Relaxed surfaces of VRu (Pm-3m)

Miller indices refer to the conventional cell with roughly a = 3.0 Å. A slab's termination, or an adsorbate's site, needn't be the most stable one. Unless it was free, the lattice is the bulk crystal's, which may come from another functional.

A (110) slab (4 Ru and 4 V atoms, net moment 2.2 μB), relaxed in r2SCAN:
8
Lattice="2.9967 0 0 0 4.238 0 0 0 20.9169" pbc="T T F"
V 0 0 7.24
Ru 1.498 2.119 7.427
V 0 2.119 9.323
Ru 1.498 0 9.438
Ru 1.498 2.119 11.479
V 0 0 11.594
Ru 1.498 0 13.49
V 0 2.119 13.677

A (110) slab with H added as an adsorbate (1 H, 16 Ru and 16 V atoms, net moment 7.8 μB), relaxed in r2SCAN with the first 16 atoms held:
33
Lattice="5.9934 4.238 0 -5.9934 4.238 0 0 0 20.9169" pbc="T T F"
V 0 0 5.99
V -2.997 4.238 5.99
V 0 4.238 5.99
V 2.997 4.238 5.99
Ru -1.498 2.119 6.177
Ru 1.498 2.119 6.177
Ru -1.498 6.357 6.177
Ru 1.498 6.357 6.177
V -2.997 2.119 8.073
V 0 2.119 8.073
V 2.997 2.119 8.073
V 0 6.357 8.073
Ru -4.495 4.238 8.188
Ru -1.498 4.238 8.188
Ru 1.498 4.238 8.188
Ru 4.495 4.238 8.188
Ru -1.51 2.121 10.222
Ru 1.495 2.107 10.232
Ru -1.494 6.354 10.226
Ru 1.501 6.37 10.225
V -2.99 4.25 10.335
V 0.004 4.231 10.329
V 3.005 4.245 10.331
V -0.008 0.015 10.351
Ru -1.487 4.224 12.208
Ru 4.481 4.215 12.226
Ru 1.508 4.286 12.207
Ru -4.478 4.108 12.259
V -0.03 6.354 12.428
V -2.968 2.1 12.459
V 0.049 2.113 12.458
V 2.943 2.118 12.48
H 1.509 1.175 13.48
